Relaxed structures from a DFT study of CH3CH2CH2 adsorbed on Si-terminated HfSi(210) (axes b < c < a)

They can include metastable forms and reference structures, such as a clean host or a free molecule. Learned potentials proposed many of the starting structures, and made any amorphous part.

A slab (C3H7Hf24Si24), relaxed in rev-vdW-DF2 with the first 20 atoms held:
58
Lattice="11.48 0 0 -4.7718 9.3161 0 0 0 25" pbc="T T F"
Si 0.788 1.233 6
Si 4.815 4.577 6
Si -1.598 5.891 6
Si 2.429 9.235 6
Hf 9.566 1.217 6.156
Hf 3.223 2.393 6.156
Hf 7.18 5.875 6.156
Hf 0.837 7.051 6.156
Hf 6.514 2.595 6.669
Hf 0.172 3.771 6.669
Hf 4.129 7.253 6.669
Hf -2.214 8.428 6.669
Si 4.923 0.411 6.825
Si 8.95 3.754 6.825
Si 2.537 5.069 6.825
Si 6.564 8.412 6.825
Si 2.329 3.303 8.543
Si 7.395 4.618 8.543
Si -0.057 7.961 8.543
Si 5.009 9.276 8.543
Hf 4.69 4.616 8.734
Hf 0.74 1.113 8.758
Hf -1.644 5.768 8.759
Hf 2.305 9.269 8.764
Hf 4.033 1.346 9.236
Hf 1.643 5.996 9.23
Hf 6.796 7.141 9.243
Hf 9.182 2.483 9.251
Si 0.077 3.76 9.348
Si -2.307 8.424 9.345
Si 6.459 2.532 9.358
Si 4.082 7.176 9.426
Hf 2.237 3.348 11.173
Hf 7.388 4.537 11.206
Hf -0.138 8.01 11.176
Hf 4.99 9.208 11.187
Si 4.949 3.325 11.298
Si -2.524 6.753 11.35
Si -0.143 2.087 11.36
Si 2.574 7.985 11.36
Hf 1.606 0.106 11.619
Hf 6.749 1.246 11.624
Hf -0.8 4.752 11.618
Hf 4.367 5.883 11.923
Si 1.569 5.873 12.033
Si 6.691 7.254 12.016
Si 4.004 1.217 12.059
Si 9.05 2.538 12.063
H 7.162 4.627 13.71
C 4.541 5.713 14.156
H 3.909 4.836 14.412
H 3.916 6.601 14.413
C 6.729 4.532 14.732
H 6.195 3.568 14.765
H 6.359 6.648 14.875
C 5.802 5.704 15.022
H 7.584 4.485 15.423
H 5.538 5.673 16.097

A slab (C3H7Hf24Si24), relaxed in rev-vdW-DF2 with the first 20 atoms held:
58
Lattice="11.48 0 0 -4.7718 9.3161 0 0 0 25" pbc="T T F"
Si 0.788 1.233 6
Si 4.815 4.577 6
Si -1.598 5.891 6
Si 2.429 9.235 6
Hf 9.566 1.217 6.156
Hf 3.223 2.393 6.156
Hf 7.18 5.875 6.156
Hf 0.837 7.051 6.156
Hf 6.514 2.595 6.669
Hf 0.172 3.771 6.669
Hf 4.129 7.253 6.669
Hf -2.214 8.428 6.669
Si 4.923 0.411 6.825
Si 8.95 3.754 6.825
Si 2.537 5.069 6.825
Si 6.564 8.412 6.825
Si 2.329 3.303 8.543
Si 7.395 4.618 8.543
Si -0.057 7.961 8.543
Si 5.009 9.276 8.543
Hf 0.733 1.107 8.761
Hf 4.68 4.617 8.754
Hf -1.655 5.772 8.75
Hf 2.298 9.279 8.763
Hf 4.025 1.337 9.246
Hf 1.643 5.998 9.244
Hf 6.785 7.139 9.248
Hf 9.182 2.51 9.28
Si 0.08 3.764 9.337
Si -2.311 8.415 9.349
Si 6.444 2.536 9.361
Si 4.058 7.194 9.351
Hf 2.22 3.329 11.18
Hf 7.313 4.55 11.178
Hf -0.169 7.978 11.188
Hf 4.963 9.169 11.189
Si -0.149 2.042 11.289
Si 4.918 3.32 11.358
Si -2.548 6.712 11.355
Si 2.539 7.977 11.374
Hf 1.577 0.064 11.631
Hf 6.691 1.234 11.623
Hf -0.804 4.716 11.619
Hf 4.326 5.901 11.619
Si 3.966 1.175 12.065
Si 9.004 2.504 12.115
Si 1.574 5.838 12.066
Si 6.623 7.199 12.056
H -1.155 4.321 13.711
C 9.567 3.474 13.758
H 7.683 4.585 13.795
H -1.367 2.743 14.377
C 8.346 4.037 14.501
H 7.741 3.196 14.881
H -2.222 5.867 15.24
C 8.718 4.991 15.633
H 7.822 5.354 16.156
H -2.112 4.495 16.37

A slab (C3H7Hf24Si24), relaxed in rev-vdW-DF2 with the first 20 atoms held:
58
Lattice="11.48 0 0 -4.7718 9.3161 0 0 0 25" pbc="T T F"
Si 0.788 1.233 6
Si 4.815 4.577 6
Si -1.598 5.891 6
Si 2.429 9.235 6
Hf 9.566 1.217 6.156
Hf 3.223 2.393 6.156
Hf 7.18 5.875 6.156
Hf 0.837 7.051 6.156
Hf 6.514 2.595 6.669
Hf 0.172 3.771 6.669
Hf 4.129 7.253 6.669
Hf -2.214 8.428 6.669
Si 4.923 0.411 6.825
Si 8.95 3.754 6.825
Si 2.537 5.069 6.825
Si 6.564 8.412 6.825
Si 2.329 3.303 8.543
Si 7.395 4.618 8.543
Si -0.057 7.961 8.543
Si 5.009 9.276 8.543
Hf 0.743 1.106 8.757
Hf 4.691 4.609 8.758
Hf -1.646 5.767 8.761
Hf 2.302 9.281 8.752
Hf 4.035 1.339 9.229
Hf 9.189 2.482 9.234
Hf 1.646 6 9.234
Si 0.08 3.763 9.346
Hf 6.8 7.138 9.257
Si -2.306 8.414 9.349
Si 6.462 2.523 9.415
Si 4.074 7.187 9.354
Hf 2.253 3.349 11.175
Hf 7.38 4.536 11.194
Hf -0.151 8 11.177
Hf 5.018 9.196 11.186
Si -0.123 2.09 11.342
Si 4.953 3.325 11.336
Si 2.571 7.978 11.285
Si -2.528 6.735 11.366
Hf 1.589 0.086 11.621
Hf -0.774 4.759 11.623
Hf 4.365 5.898 11.617
Hf 6.745 1.251 11.877
Si 3.955 1.203 12.02
Si 9.1 2.56 12.021
Si 1.626 5.875 12.064
Si 6.658 7.199 12.073
H 2.526 9.228 13.448
C 6.556 1.912 14.098
C 7.013 0.516 14.406
H 5.532 2.14 14.408
H 7.246 2.687 14.448
H 1.419 9.206 14.791
H 9.077 1.018 14.857
C 8.268 0.398 15.272
H 3.856 8.675 15.331
H 8.054 0.752 16.291

A slab (C3H7Hf24Si24), relaxed in rev-vdW-DF2 with the first 20 atoms held:
58
Lattice="11.48 0 0 -4.7718 9.3161 0 0 0 25" pbc="T T F"
Si 0.788 1.233 6
Si 4.815 4.577 6
Si -1.598 5.891 6
Si 2.429 9.235 6
Hf 9.566 1.217 6.156
Hf 3.223 2.393 6.156
Hf 7.18 5.875 6.156
Hf 0.837 7.051 6.156
Hf 6.514 2.595 6.669
Hf 0.172 3.771 6.669
Hf 4.129 7.253 6.669
Hf -2.214 8.428 6.669
Si 4.923 0.411 6.825
Si 8.95 3.754 6.825
Si 2.537 5.069 6.825
Si 6.564 8.412 6.825
Si 2.329 3.303 8.543
Si 7.395 4.618 8.543
Si -0.057 7.961 8.543
Si 5.009 9.276 8.543
Hf 2.3 9.264 8.745
Hf 0.743 1.103 8.772
Hf 4.684 4.611 8.755
Hf -1.651 5.761 8.762
Hf 1.637 5.993 9.24
Hf 4.045 1.329 9.259
Si 6.456 2.522 9.346
Hf 9.181 2.486 9.252
Si 0.079 3.749 9.348
Hf 6.787 7.142 9.256
Si 4.061 7.185 9.353
Si -2.307 8.406 9.36
Hf 2.215 3.331 11.181
Hf 7.352 4.519 11.186
Hf -0.159 7.934 11.16
Hf 4.961 9.179 11.194
Si 4.923 3.343 11.281
Si -0.163 2.059 11.377
Si -2.555 6.713 11.362
Si 2.538 7.985 11.355
Hf 1.559 0.052 11.639
Hf 6.71 1.247 11.63
Hf -0.811 4.72 11.625
Hf 4.331 5.901 11.623
Si 3.951 1.183 12.093
Si 9.012 2.526 12.073
Si 1.584 5.831 12.053
Si 6.625 7.19 12.074
C 4.964 1.17 13.794
H 6.099 1.193 13.754
H 0.059 8.335 14.105
H -2.316 9.109 14.207
H 4.728 2.114 14.313
C -0.184 9.267 14.652
C -1.647 9.246 15.081
H 2.833 0.868 15.577
H 0.454 9.256 15.554
H -1.851 8.409 15.764

A slab (C3H7Hf24Si24), relaxed in rev-vdW-DF2 with the first 20 atoms held:
58
Lattice="11.48 0 0 -4.7718 9.3161 0 0 0 25" pbc="T T F"
Si 0.788 1.233 6
Si 4.815 4.577 6
Si -1.598 5.891 6
Si 2.429 9.235 6
Hf 9.566 1.217 6.156
Hf 3.223 2.393 6.156
Hf 7.18 5.875 6.156
Hf 0.837 7.051 6.156
Hf 6.514 2.595 6.669
Hf 0.172 3.771 6.669
Hf 4.129 7.253 6.669
Hf -2.214 8.428 6.669
Si 4.923 0.411 6.825
Si 8.95 3.754 6.825
Si 2.537 5.069 6.825
Si 6.564 8.412 6.825
Si 2.329 3.303 8.543
Si 7.395 4.618 8.543
Si -0.057 7.961 8.543
Si 5.009 9.276 8.543
Hf 4.685 4.607 8.743
Hf 2.296 9.271 8.747
Hf 0.737 1.11 8.755
Hf -1.65 5.77 8.762
Hf 4.033 1.35 9.218
Hf 1.634 5.988 9.215
Hf 9.169 2.479 9.252
Si 0.063 3.759 9.344
Hf 6.806 7.15 9.26
Si 4.074 7.168 9.33
Si 6.457 2.528 9.398
Si -2.298 8.429 9.357
Hf 2.229 3.365 11.156
Hf 7.388 4.557 11.2
Si 2.644 7.917 11.191
Hf 5.009 9.19 11.183
Si -0.153 2.094 11.342
Si 4.971 3.338 11.335
Hf -0.096 8.078 11.281
Si -2.5 6.764 11.377
Hf 1.572 0.099 11.619
Hf -0.792 4.748 11.623
Hf 4.373 5.894 11.612
Hf 6.688 1.165 11.727
Si 3.87 1.309 11.964
Si 1.632 5.854 12.033
Si 9.02 2.537 12.062
Si 6.659 7.202 12.072
C 1.237 8.95 13.453
H 6.45 1.856 13.705
H 2.023 8.243 13.748
H 0.259 8.452 13.656
C 6.122 0.912 14.283
H 5.132 1.233 14.642
H 8.123 0.521 15.04
C 7.133 0.806 15.427
H 7.236 1.764 15.956
H 6.81 0.04 16.146
